Relaxed structures from a DFT study of Ar on Ir's site at the 1/2⟨110⟩ 60° dislocation in Ir (Fm-3m)

They can include metastable forms and reference structures, such as a clean host or a free molecule. Learned potentials proposed many of the starting structures, and made any amorphous part.

The defect in the dipole's cell (ArIr629), relaxed in PBEsol with the first 429 atoms held:
630
Lattice="41.2196 0 -0.6772 1.2199 26.5685 0.7014 0 0 8.1259" pbc="T T T"
Ir 34.02 0.874 -0.262
Ir 29.19 1.041 -0.292
Ir 24.336 1.26 -0.314
Ir 38.848 0.854 -0.192
Ir 35.643 3.057 -0.193
Ir 30.854 3.17 -0.224
Ir 26.027 3.374 -0.24
Ir 32.51 5.323 -0.163
Ir 27.737 5.492 -0.171
Ir 22.82 5.698 -0.175
Ir 40.429 3.069 -0.131
Ir 37.247 5.254 -0.142
Ir 34.148 7.5 -0.118
Ir 38.822 7.468 -0.115
Ir 29.502 7.641 -0.119
Ir 24.94 7.872 -0.109
Ir 20.484 8.04 -0.073
Ir 35.735 9.694 -0.085
Ir 40.367 9.702 -0.11
Ir 31.114 9.81 -0.072
Ir 26.536 10.019 -0.053
Ir 37.292 11.902 -0.063
Ir 38.824 14.131 -0.053
Ir 40.341 16.377 -0.074
Ir 41.806 18.627 -0.056
Ir 16.011 7.983 0.024
Ir 32.693 11.983 -0.032
Ir 28.119 12.183 -0.007
Ir 34.266 14.157 0.003
Ir 29.71 14.351 0.036
Ir 35.823 16.353 0.028
Ir 31.289 16.51 0.081
Ir 37.31 18.581 0.092
Ir 32.864 18.65 0.14
Ir 28.342 18.902 0.157
Ir 35.217 20.875 0.216
Ir 30.177 21.048 0.21
Ir 11.497 7.925 0.259
Ir 40.238 20.882 0.269
Ir 36.831 23.016 0.337
Ir 31.897 23.159 0.285
Ir 27.056 23.379 0.269
Ir 28.732 25.497 0.338
Ir 8.376 9.992 0.387
Ir 5.27 12.09 0.448
Ir 6.76 14.384 0.36
Ir 3.665 16.476 0.445
Ir 38.463 25.213 0.425
Ir 33.594 25.281 0.363
Ir 2.274 7.549 0.544
Ir 6.922 7.704 0.468
Ir 3.773 9.811 0.503
Ir 2.172 14.21 0.516
Ir 41.779 23.073 0.463
Ir 2.463 0.949 0.604
Ir 3.997 3.19 0.607
Ir 0.762 5.301 0.563
Ir 5.506 5.436 0.586
Ir 0.671 11.952 0.553
Ir 7.292 1.122 0.678
Ir 8.803 3.365 0.669
Ir 10.305 5.602 0.677
Ir 13.699 3.519 0.879
Ir 21.9 1.357 1.022
Ir 18.641 3.585 1.041
Ir 36.431 0.846 1.119
Ir 31.609 0.943 1.074
Ir 26.766 1.15 1.052
Ir 33.252 3.097 1.143
Ir 28.447 3.265 1.122
Ir 23.597 3.489 1.104
Ir 15.245 5.711 1.092
Ir 38.034 3.048 1.187
Ir 34.88 5.274 1.2
Ir 39.614 5.263 1.228
Ir 30.131 5.398 1.186
Ir 25.317 5.599 1.183
Ir 20.22 5.746 1.175
Ir 36.484 7.469 1.239
Ir 41.159 7.496 1.235
Ir 31.819 7.558 1.235
Ir 27.206 7.746 1.238
Ir 18.258 8.008 1.315
Ir 22.705 7.995 1.259
Ir 33.421 9.737 1.276
Ir 38.051 9.682 1.26
Ir 28.818 9.905 1.289
Ir 24.265 10.141 1.319
Ir 34.992 11.925 1.309
Ir 39.591 11.913 1.266
Ir 30.401 12.073 1.334
Ir 36.546 14.123 1.334
Ir 41.104 14.159 1.255
Ir 38.084 16.353 1.338
Ir 3.972 20.985 1.343
Ir 2.131 25.277 1.271
Ir 25.842 12.299 1.363
Ir 31.987 14.239 1.375
Ir 27.432 14.466 1.405
Ir 33.558 16.403 1.414
Ir 39.549 18.618 1.397
Ir 5.482 23.209 1.39
Ir 6.988 25.452 1.382
Ir 13.752 7.978 1.495
Ir 29.015 16.632 1.451
Ir 35.088 18.574 1.476
Ir 30.62 18.785 1.506
Ir 32.638 20.94 1.566
Ir 37.769 20.859 1.583
Ir 27.77 21.151 1.564
Ir 29.471 23.274 1.63
Ir 9.222 7.81 1.74
Ir 10.664 10.097 1.656
Ir 7.565 12.187 1.735
Ir 5.95 16.577 1.71
Ir 39.316 23.04 1.737
Ir 34.341 23.053 1.656
Ir 36.027 25.218 1.743
Ir 31.159 25.386 1.703
Ir 26.309 25.604 1.682
Ir 6.079 9.893 1.807
Ir 4.466 14.286 1.794
Ir 40.907 25.24 1.843
Ir 0.049 0.886 1.904
Ir 1.602 3.119 1.934
Ir 3.131 5.362 1.928
Ir 4.603 7.618 1.871
Ir 1.461 9.747 1.895
Ir 2.972 12.011 1.86
Ir 1.386 16.41 1.887
Ir 2.84 18.652 1.851
Ir 4.875 1.031 1.997
Ir 6.399 3.274 1.99
Ir 7.892 5.521 1.958
Ir 11.224 3.461 2.081
Ir 16.165 3.555 2.34
Ir 12.782 5.647 2.277
Ir 34.02 0.874 2.447
Ir 29.19 1.041 2.416
Ir 24.336 1.26 2.395
Ir 21.138 3.581 2.435
Ir 1.477 20.935 2.418
Ir 38.848 0.854 2.517
Ir 35.643 3.057 2.515
Ir 30.854 3.17 2.485
Ir 26.027 3.374 2.469
Ir 32.51 5.323 2.546
Ir 27.737 5.492 2.538
Ir 17.706 5.741 2.507
Ir 22.82 5.698 2.534
Ir 40.429 3.069 2.577
Ir 37.247 5.254 2.567
Ir 34.148 7.5 2.59
Ir 38.822 7.468 2.594
Ir 29.502 7.641 2.589
Ir 24.94 7.872 2.6
Ir 20.484 8.04 2.636
Ir 35.735 9.694 2.624
Ir 40.367 9.702 2.598
Ir 31.114 9.81 2.636
Ir 37.292 11.902 2.645
Ir 40.341 16.377 2.635
Ir 16.011 7.983 2.732
Ir 26.536 10.019 2.656
Ir 32.693 11.983 2.677
Ir 28.119 12.183 2.702
Ir 38.824 14.131 2.655
Ir 34.266 14.157 2.712
Ir 29.71 14.351 2.745
Ir 35.823 16.353 2.737
Ir 41.806 18.627 2.653
Ir 3.046 23.114 2.665
Ir 4.559 25.355 2.693
Ir 31.289 16.51 2.79
Ir 37.31 18.581 2.8
Ir 32.864 18.65 2.849
Ir 28.342 18.902 2.866
Ir 35.217 20.875 2.925
Ir 30.177 21.048 2.919
Ir 11.497 7.925 2.968
Ir 40.238 20.882 2.977
Ir 36.831 23.016 3.045
Ir 31.897 23.159 2.993
Ir 27.056 23.379 2.977
Ir 28.732 25.497 3.046
Ir 8.376 9.992 3.096
Ir 6.76 14.384 3.069
Ir 5.106 18.754 3.079
Ir 38.463 25.213 3.134
Ir 33.594 25.281 3.072
Ir 6.922 7.704 3.177
Ir 3.773 9.811 3.212
Ir 5.27 12.09 3.156
Ir 2.172 14.21 3.225
Ir 3.665 16.476 3.154
Ir 41.779 23.073 3.171
Ir 2.463 0.949 3.312
Ir 3.997 3.19 3.316
Ir 0.762 5.301 3.272
Ir 5.506 5.436 3.295
Ir 2.274 7.549 3.253
Ir 0.671 11.952 3.262
Ir 7.292 1.122 3.386
Ir 8.803 3.365 3.377
Ir 10.305 5.602 3.386
Ir 13.699 3.519 3.587
Ir 21.9 1.357 3.731
Ir 18.641 3.585 3.749
Ir 36.431 0.846 3.828
Ir 31.609 0.943 3.783
Ir 26.766 1.15 3.761
Ir 28.447 3.265 3.831
Ir 23.597 3.489 3.813
Ir 15.245 5.711 3.801
Ir 38.034 3.048 3.895
Ir 33.252 3.097 3.852
Ir 34.88 5.274 3.908
Ir 39.614 5.263 3.937
Ir 30.131 5.398 3.894
Ir 25.317 5.599 3.892
Ir 20.22 5.746 3.883
Ir 36.484 7.469 3.947
Ir 41.159 7.496 3.944
Ir 31.819 7.558 3.943
Ir 27.206 7.746 3.947
Ir 18.258 8.008 4.023
Ir 22.705 7.995 3.968
Ir 33.421 9.737 3.985
Ir 38.051 9.682 3.968
Ir 28.818 9.905 3.998
Ir 24.265 10.141 4.028
Ir 34.992 11.925 4.018
Ir 39.591 11.913 3.974
Ir 30.401 12.073 4.043
Ir 36.546 14.123 4.043
Ir 41.104 14.159 3.963
Ir 38.084 16.353 4.047
Ir 2.131 25.277 3.98
Ir 25.842 12.299 4.071
Ir 31.987 14.239 4.084
Ir 27.432 14.466 4.114
Ir 33.558 16.403 4.122
Ir 39.549 18.618 4.106
Ir 3.972 20.985 4.051
Ir 5.482 23.209 4.098
Ir 6.988 25.452 4.091
Ir 13.752 7.978 4.203
Ir 29.015 16.632 4.16
Ir 35.088 18.574 4.184
Ir 30.62 18.785 4.215
Ir 32.638 20.94 4.275
Ir 37.769 20.859 4.292
Ir 27.77 21.151 4.273
Ir 29.471 23.274 4.339
Ir 9.222 7.81 4.449
Ir 10.664 10.097 4.365
Ir 7.565 12.187 4.444
Ir 5.95 16.577 4.419
Ir 39.316 23.04 4.446
Ir 34.341 23.053 4.365
Ir 31.159 25.386 4.411
Ir 26.309 25.604 4.39
Ir 6.079 9.893 4.516
Ir 4.466 14.286 4.503
Ir 36.027 25.218 4.452
Ir 0.049 0.886 4.613
Ir 1.602 3.119 4.642
Ir 3.131 5.362 4.637
Ir 4.603 7.618 4.579
Ir 1.461 9.747 4.604
Ir 2.972 12.011 4.569
Ir 1.386 16.41 4.595
Ir 2.84 18.652 4.56
Ir 40.907 25.24 4.552
Ir 4.875 1.031 4.705
Ir 6.399 3.274 4.699
Ir 7.892 5.521 4.667
Ir 11.224 3.461 4.79
Ir 16.165 3.555 5.048
Ir 12.782 5.647 4.985
Ir 29.19 1.041 5.125
Ir 24.336 1.26 5.103
Ir 21.138 3.581 5.144
Ir 1.477 20.935 5.127
Ir 34.02 0.874 5.156
Ir 38.848 0.854 5.226
Ir 35.643 3.057 5.224
Ir 30.854 3.17 5.194
Ir 26.027 3.374 5.178
Ir 27.737 5.492 5.246
Ir 17.706 5.741 5.216
Ir 22.82 5.698 5.243
Ir 40.429 3.069 5.286
Ir 32.51 5.323 5.254
Ir 37.247 5.254 5.275
Ir 34.148 7.5 5.299
Ir 38.822 7.468 5.302
Ir 29.502 7.641 5.298
Ir 24.94 7.872 5.308
Ir 20.484 8.04 5.344
Ir 35.735 9.694 5.333
Ir 40.367 9.702 5.307
Ir 31.114 9.81 5.345
Ir 40.341 16.377 5.343
Ir 16.011 7.983 5.441
Ir 26.536 10.019 5.365
Ir 37.292 11.902 5.354
Ir 32.693 11.983 5.385
Ir 28.119 12.183 5.411
Ir 38.824 14.131 5.364
Ir 34.266 14.157 5.42
Ir 35.823 16.353 5.446
Ir 41.806 18.627 5.361
Ir 3.046 23.114 5.374
Ir 4.559 25.355 5.402
Ir 29.71 14.351 5.454
Ir 31.289 16.51 5.499
Ir 37.31 18.581 5.509
Ir 32.864 18.65 5.557
Ir 28.342 18.902 5.574
Ir 35.217 20.875 5.634
Ir 30.177 21.048 5.628
Ir 11.497 7.925 5.676
Ir 40.238 20.882 5.686
Ir 31.897 23.159 5.702
Ir 27.056 23.379 5.686
Ir 8.376 9.992 5.804
Ir 6.76 14.384 5.778
Ir 5.106 18.754 5.788
Ir 36.831 23.016 5.754
Ir 38.463 25.213 5.842
Ir 33.594 25.281 5.78
Ir 28.732 25.497 5.755
Ir 6.922 7.704 5.885
Ir 3.773 9.811 5.921
Ir 5.27 12.09 5.865
Ir 2.172 14.21 5.933
Ir 3.665 16.476 5.862
Ir 41.779 23.073 5.88
Ir 2.463 0.949 6.021
Ir 3.997 3.19 6.024
Ir 0.762 5.301 5.981
Ir 5.506 5.436 6.003
Ir 2.274 7.549 5.961
Ir 0.671 11.952 5.971
Ir 7.292 1.122 6.095
Ir 8.803 3.365 6.086
Ir 10.305 5.602 6.094
Ir 13.699 3.519 6.296
Ir 21.9 1.357 6.439
Ir 36.431 0.846 6.537
Ir 31.609 0.943 6.492
Ir 26.766 1.15 6.47
Ir 28.447 3.265 6.539
Ir 23.597 3.489 6.521
Ir 18.641 3.585 6.458
Ir 15.245 5.711 6.509
Ir 38.034 3.048 6.604
Ir 33.252 3.097 6.561
Ir 34.88 5.274 6.617
Ir 39.614 5.263 6.645
Ir 30.131 5.398 6.603
Ir 25.317 5.599 6.6
Ir 20.22 5.746 6.592
Ir 36.484 7.469 6.656
Ir 41.159 7.496 6.652
Ir 31.819 7.558 6.652
Ir 27.206 7.746 6.655
Ir 18.258 8.008 6.732
Ir 22.705 7.995 6.677
Ir 33.421 9.737 6.694
Ir 38.051 9.682 6.677
Ir 28.818 9.905 6.707
Ir 24.265 10.141 6.737
Ir 34.992 11.925 6.726
Ir 39.591 11.913 6.683
Ir 41.104 14.159 6.672
Ir 2.131 25.277 6.689
Ir 30.401 12.073 6.752
Ir 25.842 12.299 6.78
Ir 36.546 14.123 6.752
Ir 31.987 14.239 6.792
Ir 27.432 14.466 6.823
Ir 33.558 16.403 6.831
Ir 38.084 16.353 6.755
Ir 39.549 18.618 6.814
Ir 3.972 20.985 6.76
Ir 5.482 23.209 6.807
Ir 6.988 25.452 6.799
Ir 13.752 7.978 6.912
Ir 29.015 16.632 6.869
Ir 35.088 18.574 6.893
Ir 30.62 18.785 6.923
Ir 32.638 20.94 6.983
Ir 37.769 20.859 7.001
Ir 27.77 21.151 6.981
Ir 29.471 23.274 7.048
Ir 10.664 10.097 7.074
Ir 5.95 16.577 7.128
Ir 34.341 23.053 7.074
Ir 31.159 25.386 7.12
Ir 26.309 25.604 7.099
Ir 9.222 7.81 7.158
Ir 6.079 9.893 7.224
Ir 7.565 12.187 7.153
Ir 4.466 14.286 7.211
Ir 39.316 23.04 7.155
Ir 36.027 25.218 7.16
Ir 0.049 0.886 7.322
Ir 3.131 5.362 7.346
Ir 4.603 7.618 7.288
Ir 1.461 9.747 7.313
Ir 2.972 12.011 7.277
Ir 1.386 16.41 7.304
Ir 2.84 18.652 7.269
Ir 40.907 25.24 7.261
Ir 4.875 1.031 7.414
Ir 1.602 3.119 7.351
Ir 6.399 3.274 7.407
Ir 7.892 5.521 7.376
Ir 11.224 3.461 7.498
Ir 12.782 5.647 7.694
Ir 16.165 3.555 7.757
Ir 1.477 20.935 7.836
Ir 21.138 3.581 7.852
Ir 17.706 5.741 7.925
Ir 3.046 23.114 8.083
Ir 4.559 25.355 8.11
Ir 5.106 18.754 8.497
Ir 21.998 10.23 -0.011
Ir 23.565 12.402 0.024
Ir 17.477 10.241 0.073
Ir 19.003 12.493 0.069
Ir 25.147 14.569 0.063
Ir 15.949 14.678 0.14
Ir 20.557 14.69 0.089
Ir 26.727 16.74 0.108
Ir 22.125 16.884 0.118
Ir 12.945 10.176 0.213
Ir 14.443 12.43 0.158
Ir 11.35 14.569 0.231
Ir 23.707 19.074 0.158
Ir 25.387 21.239 0.206
Ir 9.858 12.286 0.305
Ir 23.894 25.696 0.314
Ir 12.141 1.308 0.774
Ir 17.029 1.388 0.949
Ir 19.735 10.255 1.377
Ir 21.285 12.464 1.397
Ir 22.853 14.648 1.43
Ir 15.216 10.216 1.49
Ir 16.725 12.458 1.461
Ir 13.65 14.632 1.533
Ir 18.257 14.686 1.458
Ir 24.431 16.826 1.468
Ir 15.176 16.903 1.532
Ir 19.808 16.916 1.476
Ir 12.021 19.034 1.535
Ir 26.041 19 1.512
Ir 16.708 19.128 1.459
Ir 21.4 19.121 1.508
Ir 8.783 21.142 1.482
Ir 13.529 21.29 1.503
Ir 10.288 23.389 1.457
Ir 15.071 23.54 1.511
Ir 11.817 25.633 1.456
Ir 12.152 12.37 1.578
Ir 9.052 14.482 1.646
Ir 10.539 16.764 1.585
Ir 7.394 18.868 1.627
Ir 18.262 21.342 1.553
Ir 23.016 21.31 1.554
Ir 24.655 23.469 1.613
Ir 19.869 23.561 1.578
Ir 16.653 25.751 1.566
Ir 21.485 25.751 1.647
Ir 9.717 1.219 2.072
Ir 14.583 1.356 2.224
Ir 19.472 1.4 2.349
Ir 21.998 10.228 2.698
Ir 23.565 12.402 2.732
Ir 17.475 10.242 2.781
Ir 19.007 12.474 2.777
Ir 25.147 14.569 2.772
Ir 15.951 14.67 2.844
Ir 20.553 14.692 2.799
Ir 26.729 16.74 2.816
Ir 17.503 16.857 2.816
Ir 22.12 16.886 2.829
Ir 14.313 19.089 2.847
Ir 19.111 19.141 2.829
Ir 6.393 21.056 2.807
Ir 15.878 21.399 2.837
Ir 7.886 23.302 2.78
Ir 12.682 23.467 2.839
Ir 9.406 25.545 2.772
Ir 12.944 10.176 2.922
Ir 14.444 12.423 2.865
Ir 11.345 14.566 2.938
Ir 12.848 16.833 2.895
Ir 9.701 18.959 2.923
Ir 23.725 19.074 2.866
Ir 11.161 21.222 2.85
Ir 25.385 21.24 2.914
Ir 20.65 21.35 2.897
Ir 17.476 23.565 2.903
Ir 14.229 25.711 2.856
Ir 9.858 12.284 3.014
Ir 8.241 16.679 2.993
Ir 22.266 23.533 2.953
Ir 23.895 25.697 3.023
Ir 19.072 25.769 2.97
Ir 12.144 1.306 3.484
Ir 17.029 1.389 3.658
Ir 19.734 10.256 4.087
Ir 21.285 12.468 4.106
Ir 22.853 14.648 4.138
Ir 15.216 10.216 4.198
Ir 16.726 12.462 4.17
Ir 13.643 14.618 4.243
Ir 18.254 14.693 4.173
Ir 15.137 16.828 4.222
Ir 24.429 16.826 4.176
Ir 19.783 16.937 4.192
Ir 12.026 19.034 4.244
Ir 26.039 19 4.222
Ir 21.395 19.122 4.219
Ar 16.714 19.164 4.213
Ir 8.786 21.142 4.19
Ir 13.558 21.272 4.215
Ir 18.33 21.423 4.245
Ir 10.288 23.389 4.165
Ir 15.075 23.536 4.223
Ir 11.818 25.631 4.164
Ir 12.156 12.376 4.287
Ir 10.542 16.767 4.293
Ir 7.396 18.868 4.335
Ir 23.012 21.307 4.263
Ir 24.656 23.469 4.322
Ir 19.886 23.576 4.291
Ir 16.652 25.749 4.275
Ir 9.052 14.482 4.354
Ir 21.479 25.746 4.355
Ir 9.717 1.219 4.78
Ir 14.582 1.356 4.935
Ir 19.471 1.4 5.056
Ir 21.998 10.228 5.406
Ir 23.565 12.402 5.441
Ir 17.475 10.242 5.491
Ir 19.007 12.473 5.485
Ir 25.147 14.569 5.481
Ir 20.553 14.693 5.505
Ir 26.729 16.74 5.524
Ir 22.12 16.886 5.534
Ir 6.393 21.055 5.516
Ir 7.886 23.302 5.49
Ir 12.681 23.467 5.545
Ir 9.406 25.545 5.481
Ir 12.944 10.176 5.63
Ir 14.443 12.423 5.577
Ir 11.346 14.566 5.649
Ir 15.95 14.668 5.56
Ir 12.848 16.832 5.608
Ir 17.497 16.863 5.577
Ir 9.702 18.959 5.632
Ir 14.309 19.089 5.613
Ir 19.107 19.147 5.601
Ir 23.725 19.074 5.576
Ir 11.161 21.222 5.556
Ir 25.385 21.241 5.624
Ir 15.881 21.399 5.613
Ir 20.65 21.351 5.612
Ir 17.478 23.566 5.618
Ir 14.229 25.71 5.566
Ir 9.858 12.284 5.722
Ir 8.241 16.679 5.703
Ir 22.267 23.534 5.665
Ir 23.895 25.697 5.731
Ir 19.072 25.77 5.681
Ir 12.143 1.309 6.192
Ir 17.029 1.388 6.367
Ir 19.734 10.255 6.797
Ir 21.286 12.465 6.814
Ir 22.853 14.648 6.846
Ir 15.215 10.216 6.907
Ir 16.726 12.456 6.879
Ir 18.255 14.688 6.882
Ir 24.431 16.826 6.884
Ir 15.178 16.902 6.91
Ir 19.808 16.917 6.9
Ir 26.041 19 6.931
Ir 21.399 19.122 6.929
Ir 8.783 21.143 6.898
Ir 13.528 21.291 6.926
Ir 18.262 21.342 6.929
Ir 10.289 23.389 6.874
Ir 15.072 23.54 6.933
Ir 11.817 25.633 6.871
Ir 12.152 12.37 6.998
Ir 13.649 14.632 6.952
Ir 10.54 16.764 7.003
Ir 7.394 18.868 7.045
Ir 12.02 19.035 6.956
Ir 16.705 19.131 6.976
Ir 23.016 21.31 6.972
Ir 24.654 23.469 7.031
Ir 19.869 23.561 7
Ir 16.654 25.751 6.984
Ir 9.053 14.483 7.063
Ir 21.485 25.751 7.066
Ir 9.719 1.217 7.489
Ir 14.578 1.358 7.642
Ir 19.469 1.399 7.765
Ir 6.396 21.055 8.225
Ir 7.886 23.302 8.198
Ir 9.405 25.545 8.19
Ir 12.855 16.833 8.314
Ir 17.487 16.912 8.263
Ir 9.719 18.96 8.339
Ir 14.362 19.092 8.29
Ir 19.052 19.144 8.281
Ir 11.157 21.225 8.266
Ir 15.903 21.341 8.289
Ir 20.641 21.348 8.318
Ir 12.678 23.47 8.255
Ir 17.48 23.558 8.324
Ir 14.238 25.694 8.276
Ir 8.24 16.681 8.411
Ir 22.259 23.531 8.371
Ir 19.07 25.764 8.388

The defect in the perfect supercell (ArIr242), relaxed in PBEsol with the first 39 atoms held:
243
Lattice="21.1117 0 1.3543 11.7287 19.9043 1.3543 0 0 8.1259" pbc="T T T"
Ir 7.037 6.635 1.354
Ir 8.601 8.846 1.354
Ir 7.819 4.423 2.709
Ir 9.383 6.635 2.709
Ir 6.255 8.846 2.709
Ir 10.947 8.846 2.709
Ir 25.021 8.846 2.709
Ir 17.202 11.058 2.709
Ir 21.894 11.058 2.709
Ir 18.766 13.27 2.709
Ir 20.33 15.481 2.709
Ir 7.037 6.635 4.063
Ir 8.601 8.846 4.063
Ir 19.548 11.058 4.063
Ir 21.112 13.27 4.063
Ir 7.819 4.423 5.417
Ir 9.383 6.635 5.417
Ir 6.255 8.846 5.417
Ir 10.947 8.846 5.417
Ir 25.021 8.846 5.417
Ir 17.202 11.058 5.417
Ir 21.894 11.058 5.417
Ir 18.766 13.27 5.417
Ir 20.33 15.481 5.417
Ir 7.037 6.635 6.772
Ir 8.601 8.846 6.772
Ir 19.548 11.058 6.772
Ir 21.112 13.27 6.772
Ir 7.819 4.423 8.126
Ir 9.383 6.635 8.126
Ir 6.255 8.846 8.126
Ir 10.947 8.846 8.126
Ir 25.021 8.846 8.126
Ir 17.202 11.058 8.126
Ir 21.894 11.058 8.126
Ir 18.766 13.27 8.126
Ir 20.33 15.481 8.126
Ir 19.548 11.058 9.48
Ir 21.112 13.27 9.48
Ir 0.066 0.002 0.031
Ir 2.364 -0.001 1.359
Ir 7.04 0 1.354
Ir 11.719 -0.001 1.356
Ir 16.351 -0.001 1.386
Ir 3.917 2.216 1.354
Ir 8.601 2.212 1.354
Ir 13.289 2.214 1.353
Ir 17.962 2.273 1.387
Ir 5.475 4.425 1.354
Ir 10.164 4.424 1.355
Ir 14.853 4.426 1.353
Ir 11.727 6.634 1.356
Ir 16.417 6.645 1.355
Ir 13.293 8.844 1.353
Ir 10.165 11.055 1.356
Ir 14.856 11.06 1.353
Ir 11.731 13.259 1.356
Ir 13.297 15.477 1.354
Ir 0.006 0.001 2.711
Ir 4.683 0.001 2.71
Ir 9.379 -0.001 2.709
Ir 14.055 0 2.714
Ir 1.566 2.216 2.709
Ir 6.26 2.21 2.709
Ir 10.943 2.213 2.709
Ir 15.63 2.216 2.713
Ir 20.322 2.201 2.69
Ir 3.128 4.424 2.709
Ir 12.509 4.425 2.709
Ir 17.195 4.441 2.713
Ir 21.896 4.426 2.711
Ir 4.692 6.636 2.709
Ir 14.072 6.637 2.708
Ir 18.767 6.643 2.709
Ir 23.459 6.637 2.71
Ir 20.33 8.848 2.709
Ir 15.636 8.851 2.709
Ir 7.818 11.055 2.709
Ir 12.513 11.053 2.71
Ir 26.583 11.056 2.708
Ir 9.381 13.261 2.71
Ir 14.076 13.267 2.709
Ir 23.456 13.267 2.709
Ir 28.148 13.262 2.711
Ir 10.953 15.464 2.713
Ir 15.64 15.481 2.709
Ir 25.015 15.477 2.711
Ir 29.71 15.469 2.713
Ir 31.298 17.63 2.741
Ir 12.518 17.687 2.713
Ir 17.206 17.692 2.709
Ir 21.891 17.692 2.711
Ir 26.576 17.687 2.713
Ir 18.768 0.001 2.759
Ir 28.938 17.704 4.046
Ir 2.366 0 4.06
Ir 7.041 0.001 4.064
Ir 11.737 -0.001 4.063
Ir 16.414 -0.001 4.063
Ir 3.918 2.216 4.063
Ir 8.603 2.213 4.063
Ir 13.284 2.218 4.063
Ir 17.982 2.22 4.064
Ir 5.475 4.424 4.063
Ir 10.164 4.425 4.063
Ir 14.848 4.429 4.064
Ir 19.552 4.427 4.064
Ir 11.727 6.636 4.063
Ir 16.423 6.628 4.064
Ir 21.112 6.636 4.063
Ir 13.293 8.845 4.063
Ir 22.676 8.848 4.063
Ir 17.982 8.85 4.063
Ir 10.168 11.054 4.064
Ir 14.856 11.059 4.064
Ir 24.24 11.059 4.063
Ir 11.726 13.276 4.064
Ir 16.422 13.268 4.063
Ir 25.802 13.267 4.066
Ir 13.302 15.475 4.064
Ir 17.985 15.48 4.064
Ir 22.674 15.48 4.064
Ir 27.365 15.478 4.065
Ir 14.865 17.686 4.065
Ir 19.546 17.692 4.064
Ir 24.232 17.688 4.065
Ir 0.07 0.001 5.388
Ir 4.701 0.001 5.417
Ir 9.38 0 5.419
Ir 14.057 0.001 5.415
Ir 18.764 -0.001 5.369
Ir 1.574 2.217 5.415
Ir 6.258 2.212 5.416
Ir 10.943 2.212 5.418
Ir 15.631 2.217 5.415
Ir 20.323 2.2 5.437
Ir 3.134 4.427 5.417
Ir 12.509 4.423 5.418
Ir 17.196 4.441 5.415
Ir 21.896 4.426 5.417
Ir 4.693 6.637 5.418
Ir 14.073 6.637 5.418
Ir 18.768 6.644 5.418
Ir 23.459 6.637 5.416
Ir 20.331 8.849 5.418
Ir 15.636 8.851 5.417
Ir 7.819 11.056 5.418
Ir 12.512 11.053 5.418
Ir 26.584 11.056 5.418
Ir 9.382 13.261 5.419
Ir 14.077 13.267 5.419
Ir 23.457 13.269 5.418
Ir 28.149 13.268 5.418
Ir 10.954 15.463 5.415
Ir 15.64 15.479 5.419
Ir 25.021 15.48 5.418
Ir 29.709 15.478 5.419
Ir 12.519 17.688 5.415
Ir 17.206 17.692 5.419
Ir 21.889 17.694 5.418
Ir 26.583 17.688 5.419
Ir 31.279 17.684 5.419
Ir 16.354 -0.002 6.742
Ir 17.963 2.276 6.742
Ir 2.36 0 6.773
Ir 7.036 0 6.773
Ir 11.719 0 6.772
Ir 3.914 2.214 6.772
Ir 8.601 2.211 6.772
Ir 13.289 2.214 6.773
Ir 5.476 4.425 6.772
Ir 10.163 4.423 6.772
Ir 14.852 4.427 6.774
Ir 19.551 4.435 6.77
Ir 11.728 6.634 6.771
Ir 16.418 6.645 6.772
Ir 21.113 6.642 6.77
Ir 13.293 8.844 6.774
Ir 17.984 8.849 6.771
Ir 22.678 8.848 6.773
Ir 10.165 11.055 6.772
Ir 14.856 11.06 6.774
Ir 24.24 11.059 6.772
Ir 11.732 13.26 6.773
Ir 16.422 13.27 6.771
Ir 25.802 13.268 6.771
Ir 13.296 15.478 6.774
Ir 17.985 15.481 6.772
Ir 22.674 15.479 6.773
Ir 27.365 15.478 6.771
Ir 14.86 17.69 6.774
Ir 19.548 17.693 6.773
Ir 24.232 17.688 6.773
Ir 28.939 17.704 6.793
Ir 4.702 0 8.127
Ir 9.385 0 8.126
Ir 14.061 0 8.127
Ar 18.765 0.002 8.126
Ir 1.574 2.218 8.129
Ir 6.258 2.213 8.127
Ir 10.947 2.213 8.127
Ir 15.657 2.2 8.126
Ir 20.373 2.272 8.126
Ir 3.134 4.427 8.128
Ir 12.509 4.425 8.126
Ir 17.199 4.436 8.127
Ir 21.905 4.439 8.127
Ir 4.693 6.638 8.126
Ir 14.073 6.636 8.126
Ir 18.766 6.641 8.126
Ir 23.455 6.629 8.126
Ir 15.638 8.849 8.126
Ir 20.331 8.85 8.126
Ir 7.819 11.055 8.127
Ir 12.511 11.055 8.127
Ir 26.586 11.057 8.127
Ir 9.383 13.264 8.127
Ir 14.076 13.268 8.127
Ir 23.456 13.266 8.127
Ir 28.148 13.262 8.126
Ir 10.95 15.468 8.127
Ir 15.64 15.48 8.127
Ir 25.015 15.477 8.126
Ir 29.71 15.47 8.125
Ir 31.299 17.631 8.096
Ir 12.492 17.705 8.129
Ir 17.202 17.691 8.127
Ir 21.891 17.692 8.126
Ir 26.576 17.686 8.125
Ir 19.55 4.434 9.483
Ir 21.113 6.643 9.482
Ir 17.984 8.849 9.481
Ir 22.675 8.846 9.48
Ir 24.239 11.056 9.481
Ir 16.421 13.27 9.482
Ir 25.805 13.274 9.482
Ir 17.986 15.481 9.481
Ir 22.673 15.479 9.481
Ir 27.356 15.466 9.481
Ir 28.888 17.633 9.483
Ir 14.86 17.69 9.481
Ir 19.548 17.694 9.481
Ir 24.235 17.69 9.481
